Relaxed crystal structures

Sc3Fe2Si3 (Cmcm), relaxed in PBEsol:
{"group": "Cmcm", "cell": {"a": 3.908, "b": 9.811, "c": 12.754}, "sites": [["Sc", "8f", 0, 0.4191, 0.1126], ["Sc", "4c", 0, 0.1383, 0.25], ["Fe", "8f", 0, 0.7145, 0.0821], ["Si", "8f", 0, 0.1172, 0.0408], ["Si", "4c", 0, 0.828, 0.25]]}
